Relaxed structures: amorphous W57P25Ti18

A learned potential made each cell by melting and quenching, and DFT then relaxed it at 0 K.

A cell of the glass, with its volume free (P24Ti18W56), relaxed in r2SCAN:
98
Lattice="11.4246 0 0 0 11.4246 0 0 0 11.4246" pbc="T T T"
Ti 7.09 6.574 0.067
P 3.2 0.989 0.322
W 10.331 0.175 0.357
P 6.419 8.915 0.488
W 1.796 7.57 0.647
W 4.552 10.474 0.816
Ti 7.265 11.124 0.87
P 10.71 9.339 1.109
Ti 1.259 1.958 1.246
W 3.53 3.377 1.235
Ti 1.745 10.372 1.456
W 8.52 8.724 1.67
P 9.063 6.321 1.803
W 4.385 7.714 1.76
Ti 11.077 4.778 1.883
W 5.295 5.177 1.938
W 7.909 4.185 2.031
P 8.177 1.465 2.141
W 5.964 2.343 2.112
W 10.347 2.28 2.35
W 2.554 5.617 2.377
W 11.032 7.486 2.652
Ti 3.742 0.928 2.835
P 0.224 0.381 2.923
W 6.946 6.874 3.11
P 3.658 9.83 3.058
Ti 6.158 9.711 3.216
W 9.252 10.982 3.184
W 2.077 8.033 3.625
W 1.388 3.439 3.806
P 0.626 5.763 3.941
P 6.004 0.81 4.016
W 3.963 3.659 3.978
P 11.08 9.511 3.981
W 6.523 4.287 4.275
W 4.673 6.55 4.312
W 8.692 8.462 4.278
P 10.318 3.51 4.357
W 9.117 5.511 4.423
W 1.714 10.698 4.501
Ti 8.159 2.195 4.558
P 2.607 1.532 4.897
W 7.601 10.939 5.272
Ti 11.417 1.522 5.421
Ti 11.102 7.482 5.436
Ti 2.438 5.911 5.542
Ti 4.237 10.816 5.459
P 3.796 8.28 5.704
W 6.965 6.384 6.026
W 6.106 8.767 5.999
W 5.248 1.89 6.071
W 0.173 4.607 6.151
W 10.515 10.269 6.191
W 4.809 4.762 6.366
P 9.14 0.863 6.532
P 8.694 8.507 6.644
W 1.726 8.816 6.626
W 2.674 3.065 6.724
P 6.966 3.481 6.672
W 9.451 3.279 6.876
W 9.359 6.193 7.049
W 1.782 0.509 7.122
P 5.95 11.13 7.279
P 0.748 6.643 7.407
W 4.287 6.924 7.738
W 8.174 10.38 8.006
W 4.064 9.587 8.095
P 0.622 10.228 8.216
W 0.556 2.84 8.339
W 4.157 0.895 8.408
W 2.302 5 8.359
W 10.53 8.306 8.381
Ti 7.178 1.697 8.516
W 6.854 7.834 8.538
Ti 4.933 3.565 8.605
Ti 10.311 0.624 8.741
W 7.729 4.823 8.722
W 10.878 5.227 9.036
P 9.433 3.066 9.248
Ti 1.836 7.51 9.396
P 5.674 5.897 9.453
P 8.903 6.82 9.609
W 6.083 10.423 9.76
W 1.395 0.5 10.043
W 2.787 2.787 10.037
P 8.351 0.104 10.18
W 4.636 8.174 10.412
Ti 8.845 9.195 10.491
W 0.348 9.541 10.475
P 2.783 9.729 10.518
W 5.394 1.389 10.784
W 11.111 2.732 10.9
Ti 6.122 3.931 11.04
W 1.202 4.9 11.014
W 3.842 5.701 10.978
W 9.26 4.752 11.195
W 10.756 7.107 11.244
W 8.222 2.254 11.264

A cell of the glass, with its volume free (P26Ti18W58), relaxed in r2SCAN:
102
Lattice="11.6079 0 0 0 11.6079 0 0 0 11.6079" pbc="T T T"
W 6.103 8.834 0.038
W 4.129 6.928 0.123
P 10.387 2.557 0.3
W 8.543 10.422 0.279
W 7.27 6.461 0.554
W 10.916 0.144 0.706
Ti 2.946 3.743 0.762
P 9.881 8.506 0.818
P 1.566 1.481 0.885
W 0.72 8.748 1.148
W 3.379 9.452 1.283
W 5.789 2.368 1.47
W 5.988 11.032 1.47
W 3.638 0.658 1.598
P 7.089 4.325 1.595
Ti 9.612 4.429 1.656
Ti 8.71 1.472 1.83
W 2.478 6.788 2.046
P 0.611 5.078 2.191
W 4.868 5.167 2.43
W 10.23 6.776 2.364
W 5.314 7.982 2.454
W 8.057 8.665 2.484
Ti 0.407 2.615 2.647
P 9.085 10.826 2.646
W 1.186 11.139 2.56
W 7.554 6.131 3.19
P 1.898 8.91 3.395
W 10.932 9.265 3.537
Ti 4.111 2.596 3.609
P 9.7 2.787 3.63
P 6.238 9.94 3.76
W 3.852 10.822 3.771
W 10.591 0.491 3.903
W 6.085 0.765 3.901
Ti 7.215 3.477 3.894
W 2.48 4.546 3.865
Ti 0.788 6.78 4.219
W 3.648 7.31 4.378
W 10.073 5.026 4.494
W 1.871 1.338 4.6
W 6.632 7.888 5.037
W 8.501 10.051 4.971
W 5.24 5.134 5.139
W 9.493 7.658 5.119
P 7.906 5.546 5.505
P 5.631 2.645 5.561
W 0.465 3.534 5.553
P 2.475 10.64 5.832
Ti 8.995 2.384 5.947
W 0.03 10.204 5.874
P 7.315 0.354 5.968
P 11.396 1.095 6.014
Ti 4.818 9.615 6.034
Ti 4.261 0.774 6.245
W 3.331 3.247 6.347
P 0.058 5.94 6.321
W 2.552 5.692 6.361
P 4.779 7.206 6.573
W 7.015 3.915 7.047
Ti 2.533 8.131 7.151
Ti 9.479 11.579 7.169
Ti 9.688 4.852 7.254
Ti 7.228 6.937 7.441
W 1.748 1.326 7.487
W 9.794 8.85 7.469
W 7.31 9.859 7.48
W 10.827 2.258 7.982
W 1.027 4.129 8.03
W 6.931 1.229 8.09
W 4.952 5.278 8.097
P 0.559 9.006 8.141
P 5.145 11.002 8.154
W 2.662 10.503 8.279
P 8.626 3.004 8.659
W 0.246 6.624 8.704
P 9.479 6.772 8.731
Ti 4.888 8.552 8.866
P 5.749 3.201 9.046
W 11.496 11.189 9.086
W 3.27 3.245 9.247
P 9.109 10.384 9.377
W 7.706 5.226 9.456
W 2.878 6.001 9.56
P 2.818 0.918 9.685
W 7.904 8.257 9.837
P 5.895 6.738 9.992
Ti 6.725 10.932 9.971
W 9.303 1.16 10.141
W 10.537 4.165 10.061
W 2.087 8.458 10.17
W 0.669 1.918 10.269
Ti 10.834 8.83 10.303
P 1.374 4.256 10.479
W 4.139 10.679 10.623
W 5.041 1.581 10.71
W 5.323 4.542 11.13
W 9.771 6.403 11.126
Ti 7.981 3.357 11.167
W 1.555 10.897 11.238
W 0.855 6.319 11.532
P 7.235 0.998 11.605

A cell of the glass, with its volume free (P24Ti18W56), relaxed in r2SCAN:
98
Lattice="11.4709 0 0 0 11.4709 0 0 0 11.4709" pbc="T T T"
P 5.304 0.595 0.45
W 1.491 2.463 0.552
W 10.222 10.064 0.6
W 5.091 6.803 0.781
W 10.374 1.378 0.881
Ti 6.039 2.949 0.855
Ti 7.74 5.604 1.115
W 7.746 8.319 1.106
W 3.337 9.352 1.41
Ti 10.684 7.236 1.473
P 1.819 7.411 1.453
W 10.95 4.065 1.695
W 1.187 11.293 1.65
P 3.47 3.195 1.774
P 8.553 11.274 1.965
W 1.829 5.041 2.193
P 5.566 8.7 2.227
W 3.769 0.91 2.345
W 8.288 2.261 2.39
W 6.234 10.937 2.393
W 4.819 4.971 2.677
P 8.729 7.061 2.922
W 0.602 9.129 3.004
Ti 1.204 2.007 3.188
P 6.971 4.228 3.224
W 3.637 7.345 3.231
W 10.589 0.122 3.296
W 9.159 9.309 3.352
P 10.242 2.604 3.636
W 9.235 4.955 3.685
W 5.717 2.192 3.818
Ti 6.414 7.068 3.813
W 3.346 10.018 3.989
W 3.264 3.486 4.244
W 8.088 0.344 4.438
W 11.166 7.001 4.367
W 0.36 4.209 4.545
P 2.194 5.838 4.464
P 5.499 11.259 4.625
W 1.183 11.109 5.005
W 3.536 1.01 5.262
W 8.038 2.805 5.253
P 4.514 8.203 5.322
Ti 8.741 7.461 5.404
W 1.798 8.237 5.588
W 7.202 9.806 5.625
W 10.364 9.931 5.603
P 1.538 2.318 5.666
W 10.53 1.692 5.815
W 7.205 5.287 5.784
W 4.312 5.655 5.75
W 10.024 4.973 6.294
Ti 6.102 1.131 6.661
P 5.986 3.549 6.707
W 1.328 5.748 6.687
Ti 4.405 10.131 6.792
W 3.592 3.285 7.023
W 6.318 7.716 6.951
Ti 8.76 0.203 7.148
W 10.763 7.647 7.155
P 0.903 9.73 7.196
P 8.741 9.018 7.379
Ti 1.359 0.63 7.508
P 3.77 0.829 7.631
W 3.614 7.528 7.648
W 0.565 3.239 7.754
Ti 8.688 3.134 7.952
W 8.48 6.312 7.971
W 5.697 5.444 8.252
P 10.526 1.367 8.47
W 7.017 10.139 8.572
W 2.784 5.19 8.705
P 7.243 1.222 8.92
W 10.953 5.408 8.88
W 1.179 7.697 8.868
P 4.903 9.036 9.01
Ti 10.581 9.989 8.992
W 2.552 10.121 9.059
W 5.444 3.028 9.168
Ti 5.06 0.176 9.483
W 2.966 2.018 9.543
P 1.403 3.749 10.011
W 8.161 4.651 10.044
Ti 6.862 7.336 10.018
Ti 0.483 0.497 10.344
W 10.573 3.144 10.326
W 9.909 7.496 10.271
W 3.313 7.489 10.467
P 8.34 9.406 10.479
P 5.93 5.079 10.735
W 1.063 5.994 11.083
Ti 7.647 0.255 11.211
Ti 3.617 4.576 11.224
W 0.993 9.099 11.242
Ti 5.586 9.563 11.284
W 3.035 11.431 11.296
P 8.398 2.543 11.39
P 10.04 5.366 11.37

A cell of the glass, with its volume free (P26Ti18W58), relaxed in r2SCAN:
102
Lattice="11.6222 0 0 0 11.6222 0 0 0 11.6222" pbc="T T T"
P 10.542 4.241 0.093
P 3.72 7.391 0.059
Ti 6.064 7.14 0.317
Ti 8.323 5.161 0.429
W 7.29 9.636 0.745
Ti 1.495 4.227 0.934
P 5.687 4.761 0.871
W 8.504 0.424 1.098
Ti 1.588 7.22 1.192
P 10.922 7.909 1.256
P 2.657 11.233 1.303
P 4.879 1.653 1.4
Ti 5.029 10.888 1.453
W 7.036 2.892 1.636
Ti 0.614 9.966 1.762
Ti 10.072 2.719 1.882
W 3.767 5.807 1.968
W 8.65 7.367 2.003
W 3.555 8.842 2.146
P 10.643 0.284 2.191
W 10.841 5.578 2.179
Ti 1.234 1.369 2.291
W 9.402 9.815 2.746
P 8.664 4.443 2.917
P 7.125 10.934 2.893
W 4.358 3.37 2.999
P 0.531 3.643 3.029
W 6.588 5.649 3.023
P 5.017 7.397 3.541
W 8.293 1.464 3.624
W 1.812 5.67 3.665
W 11.253 7.848 3.69
Ti 5.484 1.034 3.786
P 1.9 8.24 3.755
W 2.588 10.751 3.803
P 3.026 1.494 4.123
W 5.363 9.759 4.131
W 7.415 8.175 4.24
W 11.286 11.084 4.404
W 10.246 3.652 4.591
W 6.792 3.468 4.665
W 4.419 5.301 4.82
Ti 9.26 6.118 4.759
P 11.51 1.712 5.128
W 8.15 10.697 5.125
W 1.752 3.385 5.164
P 9.9 9.084 5.152
W 3.576 7.925 5.514
P 0.06 5.284 5.822
W 1.244 9.484 5.824
W 6.757 6.252 5.936
W 4.051 11.124 5.919
W 4.144 2.508 6.016
W 9.325 1.406 6.098
Ti 1.598 0.682 6.431
Ti 6.459 1.309 6.37
W 11.012 7.554 6.641
W 8.425 3.831 6.837
Ti 2.745 5.362 6.851
Ti 5.833 9.074 6.881
W 8.423 8.397 6.995
W 10.666 10.578 7.064
W 11.495 3.186 7.232
W 5.649 4.246 7.316
P 9.106 6.065 7.25
P 1.828 7.641 7.333
P 4.826 6.744 7.37
W 8.028 11.045 7.702
P 3.463 0.782 8.018
Ti 2.981 9.914 8.188
Ti 2.425 3.021 8.341
Ti 0.399 5.692 8.319
W 10.204 1.31 8.627
W 7.604 2.047 8.641
W 5.628 11.214 8.637
W 7.053 6.26 8.82
W 0.41 8.978 8.895
W 5.024 2.399 8.991
P 9.598 9.631 8.967
W 1.209 0.428 9.249
W 9.421 4.465 9.213
W 9.714 7.208 9.288
W 4.347 5.308 9.427
W 4.775 8.065 9.482
W 7.22 8.97 9.619
W 2.177 7.258 9.791
W 0.159 3.247 9.963
P 2.086 4.777 10.226
W 8.417 11.477 10.209
W 6.597 4.051 10.347
W 3.598 0.577 10.565
P 5.256 10.141 10.778
W 11.522 6.246 10.908
P 0.438 10.365 10.882
W 8.907 2.511 10.969
W 6.313 1.206 11.118
W 2.743 9.588 11.1
P 8.303 7.49 11.218
W 10.954 0.795 11.445
P 1.632 1.875 11.428
Ti 9.861 9.42 11.409
W 3.883 3.414 11.491

A cell of the glass, with its volume free (P24Ti18W56), relaxed in r2SCAN:
98
Lattice="11.4804 0 0 0 11.4804 0 0 0 11.4804" pbc="T T T"
W 8.198 10.724 0.082
W 1.273 2.872 0.234
W 2.225 6.105 0.177
W 11.355 10.159 0.342
P 5.665 3.458 0.635
W 4.457 10.722 0.717
Ti 7.68 2.053 0.881
W 5.172 6.081 0.87
W 9.439 8.513 0.931
W 10.494 5.731 1.068
W 6.308 8.74 1.18
Ti 3.445 3.84 1.473
P 2.949 1.191 1.56
W 0.793 7.837 1.699
W 3.694 8.075 1.661
P 1.078 4.712 1.854
W 0.573 0.773 2.045
W 7.816 6.659 2.015
P 6.722 11.278 2.034
W 10.525 2.961 2.118
P 8.529 4.285 2.127
W 9.19 0.284 2.295
W 5.225 1.684 2.45
Ti 2.203 10.214 2.364
Ti 6.119 4.405 2.917
P 10.179 7.392 3.028
W 8.019 9.287 3.113
W 10.821 9.881 3.104
W 2.985 5.845 3.237
Ti 1.398 2.948 3.548
Ti 5.086 9.943 3.494
W 5.698 7.26 3.609
P 3.843 3.473 3.845
W 8.142 2.777 4.026
Ti 0.17 5.619 3.968
P 3.226 8.314 4.04
P 1.303 0.418 4.343
Ti 10.449 1.156 4.358
P 7.991 7.01 4.443
W 0.821 8.33 4.425
P 4.45 0.504 4.525
W 7.059 0.366 4.557
P 10.534 3.51 4.578
P 9.161 10.634 4.829
W 5.486 2.526 5.296
P 2.089 4.568 5.343
W 2.806 10.419 5.421
P 7.02 4.421 5.498
Ti 4.642 5.294 5.47
Ti 9.735 8.328 5.507
W 7.11 9.16 5.615
Ti 2.852 1.993 5.919
W 4.755 8.266 5.926
W 9.44 5.031 6.031
W 11.333 10.758 5.983
P 11.344 6.668 6.119
Ti 2.351 6.919 6.099
W 10.059 2.304 6.741
W 5.197 11.225 6.744
Ti 7.146 6.611 6.761
P 1.223 9.031 6.783
Ti 7.387 2.077 7.122
W 8.418 11.03 7.147
P 11.444 4.178 7.582
W 5.811 4.304 7.665
W 2.466 4.5 7.756
P 8.418 8.549 7.811
W 1.947 0.206 7.878
W 4.523 6.569 7.994
W 3.248 9.045 7.995
W 4.61 2.018 8.127
P 10.788 0.177 8.163
Ti 10.185 6.845 8.168
W 6.052 9.138 8.183
W 9.118 4.111 8.533
W 1.996 6.844 9.093
W 0.666 9.651 9.083
W 0.085 2.246 9.161
W 8.899 1.356 9.342
P 2.482 2.298 9.27
W 6.564 0.365 9.361
W 9.558 9.932 9.521
W 4.046 10.928 9.553
Ti 6.665 3.081 9.805
P 5.923 5.682 9.821
Ti 0.356 4.877 9.91
W 3.728 4.537 10.088
P 9.48 5.874 10.241
Ti 7.703 7.653 10.374
W 4.545 7.827 10.411
P 6.164 9.759 10.492
W 11.275 7.592 10.595
W 1.806 0.292 10.946
W 4.213 1.882 10.996
W 9.713 3.466 11.047
W 2.301 9.023 11.048
W 10.461 1.048 11.424
W 7.58 4.965 11.478

A cell of the glass, with its volume free (P26Ti18W58), relaxed in r2SCAN:
102
Lattice="11.6191 0 0 0 11.6191 0 0 0 11.6191" pbc="T T T"
P 6.537 8.843 0.021
Ti 2.95 6.098 0.538
P 9 1.312 0.602
W 3.009 10.063 0.628
W 8.132 3.786 0.661
Ti 0.025 7.141 0.676
W 0.843 3.859 0.783
W 6.646 1.458 1.014
P 0.676 10.931 0.966
P 5.248 5.277 1.287
P 8.882 6.278 1.432
Ti 5.621 10.613 1.545
W 5.056 7.712 1.566
Ti 11.151 1.419 1.718
W 3.364 3.721 1.766
W 10.336 9.59 1.86
W 2.207 1.161 2.026
Ti 7.726 8.424 2.224
P 4.598 1.425 2.306
W 10.246 4.355 2.256
W 8.4 11.329 2.554
W 1.291 5.837 2.791
W 3 8.524 2.846
P 7.765 2.978 2.943
Ti 7.073 5.376 2.923
P 0.523 8.289 2.931
Ti 4.041 5.914 3.343
W 1.214 10.631 3.299
W 10.115 6.997 3.514
W 1.052 3.011 3.629
P 10.504 11.455 3.638
Ti 6.469 1.035 3.796
P 6.585 10.256 3.777
W 4.067 10.98 3.812
W 9.848 2.165 4.033
Ti 4.21 2.961 4.235
W 5.565 8.145 4.182
P 2.351 0.901 4.511
P 7.872 6.816 4.602
P 0.006 5.445 4.766
W 8.479 9.129 4.798
W 9.273 4.535 4.988
W 2.483 4.826 5.136
Ti 1.507 7.51 5.121
W 11.071 9.493 5.127
W 6.955 3.092 5.295
W 5.717 5.441 5.351
P 3.535 8.928 5.378
W 0.113 0.716 5.529
W 4.679 1.281 6.109
P 7.071 0.646 6.208
W 11.487 3.549 6.177
Ti 9.915 6.714 6.32
W 2.26 2.249 6.488
W 9.09 1.997 6.565
W 3.874 6.775 6.616
W 2.695 10.819 6.573
W 7.025 7.498 6.712
P 10.004 11.302 6.693
P 7.047 9.902 6.91
P 0.146 8.263 7.032
W 4.9 3.855 7.217
W 7.691 4.719 7.215
W 0.899 5.973 7.386
W 9.334 9.086 7.403
P 2.621 4.363 7.478
W 4.841 9.099 7.712
W 0.356 10.507 7.993
P 4.644 11.468 7.983
W 6.596 2.021 8.146
W 11.11 1.548 8.218
W 10.233 4.474 8.326
P 1.777 0.88 8.424
W 2.169 8.249 8.414
Ti 8.37 11.484 8.503
W 5.705 6.265 8.77
W 8.456 6.696 8.857
Ti 3.856 2.044 9.051
P 8.947 2.137 9.121
Ti 1.118 3.349 9.081
W 10.924 7.6 9.224
W 3.247 5.705 9.34
Ti 7.157 8.912 9.293
W 2.937 10.701 9.544
W 7.687 4.125 9.73
P 9.705 9.772 9.74
W 0.734 5.584 10.209
W 4.508 8.193 10.292
Ti 5.616 11.025 10.256
P 6.064 1.882 10.405
W 10.379 0.322 10.49
W 0.516 9.697 10.592
Ti 5.156 4.114 10.78
P 2.113 7.878 10.785
W 1.359 1.076 10.928
W 10.427 3.033 10.885
P 2.788 3.577 10.933
W 9.81 5.594 10.949
Ti 6.874 6.379 11.346
W 9.113 8.172 11.415
W 4.004 1.258 11.599
W 8.115 10.694 11.594
